Relaxed structures: Pm-3m VIr3(110) on P42/mnm IrO2(100)

2 cells of VIr3(110) on 3 of IrO2(100), with [1-10] along [01-1]; the film is strained by +1.9% and +1.8% in the plane and −0.6% along its normal. The learned potential PET-MAD placed the film on the substrate, for up to three pairs of terminations. DFT then relaxed up to 6 Å on each side of the interface, with the rest of the substrate held and the rest of the film rigid, and the same atoms of each slab alone.

The interface (48 Ir, 36 O and 10 V atoms), relaxed in r2SCAN+rVV10:
94
Lattice="3.1588 4.4701 0 -6.3177 4.4701 0 0 0 40.32" pbc="T T F"
O -0.002 1.662 7.06
O -3.161 6.132 7.06
O -0.002 6.132 7.06
Ir -1.583 2.199 8.063
Ir -4.742 6.669 8.063
Ir -1.583 6.669 8.063
O -3.162 3.123 8.912
O -0.003 3.123 8.912
O -3.162 7.593 8.912
O -4.738 5.361 9.461
O -1.579 5.361 9.461
O 1.58 5.361 9.461
Ir 0 0.009 10.305
Ir -3.158 4.479 10.305
Ir 0 4.479 10.305
O -4.738 3.613 11.175
O -1.579 3.613 11.175
O 1.58 3.613 11.175
O 0 1.378 11.695
O -3.159 5.848 11.695
O 0 5.848 11.695
Ir -1.579 2.235 12.562
Ir 1.579 2.235 12.562
Ir -1.579 6.705 12.562
O -3.159 3.09 13.417
O 0 3.09 13.417
O -3.159 7.56 13.417
O -4.738 5.325 13.942
O -1.579 5.325 13.942
O 1.579 5.325 13.942
Ir -3.158 4.465 14.797
Ir 0.001 4.471 14.798
Ir -3.159 8.935 14.799
O -4.735 3.576 15.63
O -1.579 3.602 15.619
O 1.577 3.587 15.618
O -0.016 1.348 16.211
O -3.148 5.804 16.216
O 0.004 5.825 16.224
Ir 1.574 2.236 17.023
Ir -1.587 2.281 17.035
Ir -1.567 6.706 17.06
O -3.162 7.635 17.744
O -3.159 3.225 17.833
O 0 3.211 17.772
O -4.751 5.454 18.526
O 1.589 5.492 18.522
O -1.57 5.491 18.609
Ir -0.006 0.005 19.167
Ir 0.039 4.548 19.316
Ir -3.184 4.548 19.45
O 1.594 3.334 19.922
O -4.793 3.473 19.992
O -1.555 3.474 20.085
V -4.289 6.747 21.31
Ir -2.579 1.97 21.352
Ir -5.603 4.432 21.572
V -0.916 4.414 21.565
Ir -3.235 4.376 22.638
Ir -0.117 2.155 22.691
Ir -1.672 6.599 22.707
Ir 1.489 4.421 22.754
V -2.539 2.192 23.986
Ir -4.06 6.639 24
V -5.686 4.376 24.102
Ir -0.933 4.382 24.113
Ir -3.305 4.374 25.339
Ir -0.138 2.14 25.358
Ir 1.441 4.366 25.378
Ir -1.728 6.63 25.359
Ir -2.513 2.148 26.699
Ir -5.671 4.383 26.699
V -0.931 4.383 26.7
V -4.09 6.618 26.7
Ir -0.142 2.149 28.034
Ir -3.3 4.384 28.034
Ir 1.439 4.384 28.036
Ir -1.72 6.619 28.036
V -2.508 2.145 29.407
V -5.667 4.38 29.407
Ir -0.933 4.382 29.354
Ir -4.091 6.617 29.354
Ir -0.149 2.138 30.683
Ir -3.308 4.373 30.683
Ir 1.444 4.389 30.685
Ir -1.715 6.625 30.685
Ir -2.51 2.146 32.011
Ir -5.668 4.381 32.011
V -0.926 4.386 32.158
V -4.085 6.621 32.158
Ir -0.099 2.197 33.256
Ir 1.403 4.328 33.262
Ir -3.258 4.432 33.256
Ir -1.756 6.563 33.262

The strained slab of Pm-3m VIr3(110) alone (30 Ir and 10 V atoms), relaxed in r2SCAN+rVV10:
40
Lattice="3.1588 4.4701 0 -6.3177 4.4701 0 0 0 25.6" pbc="T T F"
Ir -2.527 2.166 6.949
Ir -5.686 4.401 6.949
V -0.944 4.402 7.021
V -4.103 6.637 7.021
Ir -0.145 2.185 8.008
Ir -3.303 4.42 8.008
Ir 1.409 4.384 8.008
Ir -1.749 6.619 8.008
Ir -0.947 4.402 9.44
Ir -4.106 6.637 9.44
V -2.523 2.164 9.459
V -5.682 4.399 9.459
Ir -0.159 2.163 10.755
Ir -3.318 4.398 10.755
Ir 1.425 4.405 10.755
Ir -1.734 6.64 10.755
Ir -2.526 2.166 12.099
Ir -5.685 4.401 12.099
V -0.945 4.401 12.099
V -4.104 6.636 12.099
Ir -0.155 2.167 13.434
Ir -3.314 4.402 13.434
Ir 1.425 4.402 13.435
Ir -1.734 6.637 13.435
V -2.522 2.163 14.807
V -5.681 4.398 14.807
Ir -0.946 4.4 14.753
Ir -4.105 6.635 14.753
Ir -0.163 2.155 16.082
Ir -3.321 4.391 16.082
Ir 1.43 4.407 16.085
Ir -1.728 6.642 16.085
Ir -2.523 2.164 17.411
Ir -5.682 4.399 17.411
V -0.94 4.404 17.558
V -4.099 6.639 17.558
Ir -0.113 2.215 18.656
Ir 1.389 4.346 18.661
Ir -3.272 4.45 18.656
Ir -1.77 6.581 18.661

The interface (48 Ir, 36 O and 10 V atoms), relaxed in r2SCAN+rVV10:
94
Lattice="3.1588 4.4701 0 -6.3177 4.4701 0 0 0 40.32" pbc="T T F"
O -0.002 1.662 7.019
O -3.161 6.132 7.019
O -0.002 6.132 7.019
Ir -1.583 2.199 8.021
Ir -4.742 6.669 8.021
Ir -1.583 6.669 8.021
O -3.162 3.123 8.871
O -0.003 3.123 8.871
O -3.162 7.593 8.871
O -4.738 5.361 9.42
O -1.579 5.361 9.42
O 1.58 5.361 9.42
Ir 0 0.009 10.264
Ir -3.158 4.479 10.264
Ir 0 4.479 10.264
O -4.738 3.613 11.134
O -1.579 3.613 11.134
O 1.58 3.613 11.134
O 0 1.378 11.654
O -3.159 5.848 11.654
O 0 5.848 11.654
Ir -1.579 2.235 12.521
Ir 1.579 2.235 12.521
Ir -1.579 6.705 12.521
O -3.159 3.09 13.376
O 0 3.09 13.376
O -3.159 7.56 13.376
O -4.738 5.325 13.901
O -1.579 5.325 13.901
O 1.579 5.325 13.901
Ir -6.316 4.469 14.756
Ir -3.158 4.468 14.757
Ir 0 4.463 14.755
O -4.737 3.596 15.582
O -1.577 3.582 15.592
O 1.581 3.599 15.59
O 0.006 1.351 16.178
O -3.174 5.827 16.167
O 0.011 5.809 16.168
Ir -1.565 2.228 17.016
Ir 1.568 2.268 17.006
Ir -1.581 6.713 16.982
O -3.152 3.163 17.713
O -0.009 3.179 17.82
O -3.156 7.664 17.758
O -1.598 5.461 18.449
O -4.737 5.446 18.486
O 1.606 5.458 18.526
Ir -3.167 4.476 19.154
Ir -6.271 4.483 19.288
Ir -0.026 4.59 19.304
O -4.674 3.379 19.912
O -1.594 3.532 19.978
O 1.477 3.461 20.082
Ir 0.608 1.996 21.424
Ir -0.882 6.625 21.453
Ir -2.441 4.411 21.573
Ir 2.209 4.49 21.609
V -1.771 2.141 22.718
V -4.795 4.434 22.681
Ir -3.307 6.612 22.837
Ir -0.143 4.396 22.88
Ir 0.677 2.143 24.101
Ir -0.939 6.636 24.106
Ir -2.526 4.398 24.156
Ir 2.202 4.368 24.158
V -0.135 4.386 25.401
V -3.305 6.638 25.397
Ir -1.716 2.172 25.47
Ir -4.891 4.369 25.471
Ir 0.646 2.158 26.779
Ir -2.512 4.393 26.779
Ir 2.227 4.392 26.78
Ir -0.932 6.627 26.78
V -1.723 2.156 28.115
V -4.882 4.391 28.115
Ir -0.145 4.392 28.115
Ir -3.304 6.627 28.115
Ir 0.65 2.162 29.461
Ir -2.509 4.397 29.461
Ir 2.223 4.389 29.461
Ir -0.936 6.624 29.461
Ir -1.724 2.158 30.765
Ir -4.883 4.393 30.765
V -0.144 4.388 30.766
V -3.302 6.624 30.766
Ir 0.638 2.144 32.201
Ir -2.521 4.379 32.201
Ir 2.236 4.404 32.203
Ir -0.923 6.639 32.203
V -1.72 2.157 33.205
V -4.879 4.392 33.205
Ir -0.146 4.391 33.274
Ir -3.304 6.626 33.274

The strained slab of Pm-3m VIr3(110) alone (30 Ir and 10 V atoms), relaxed in r2SCAN+rVV10:
40
Lattice="3.1588 4.4701 0 -6.3177 4.4701 0 0 0 25.6" pbc="T T F"
Ir 0.614 2.094 6.954
Ir -2.545 4.329 6.954
Ir 2.273 4.439 6.954
Ir -0.885 6.674 6.954
V -1.716 2.148 8.076
V -4.875 4.383 8.076
Ir -0.136 4.385 8.197
Ir -3.295 6.62 8.197
Ir 0.663 2.163 9.526
Ir -2.496 4.398 9.526
Ir 2.224 4.373 9.526
Ir -0.935 6.608 9.526
V -0.137 4.383 10.808
V -3.296 6.618 10.808
Ir -1.715 2.151 10.87
Ir -4.874 4.386 10.87
Ir 0.653 2.151 12.164
Ir -2.505 4.386 12.164
Ir 2.234 4.386 12.165
Ir -0.925 6.621 12.165
V -1.716 2.149 13.5
V -4.875 4.385 13.5
Ir -0.138 4.385 13.5
Ir -3.297 6.62 13.5
Ir 0.657 2.155 14.846
Ir -2.502 4.39 14.846
Ir 2.23 4.382 14.845
Ir -0.929 6.617 14.845
Ir -1.717 2.151 16.149
Ir -4.876 4.386 16.149
V -0.137 4.382 16.15
V -3.295 6.617 16.15
Ir 0.645 2.137 17.585
Ir -2.514 4.372 17.585
Ir 2.243 4.397 17.588
Ir -0.916 6.632 17.588
V -1.713 2.151 18.59
V -4.872 4.386 18.59
Ir -0.139 4.384 18.659
Ir -3.297 6.619 18.659
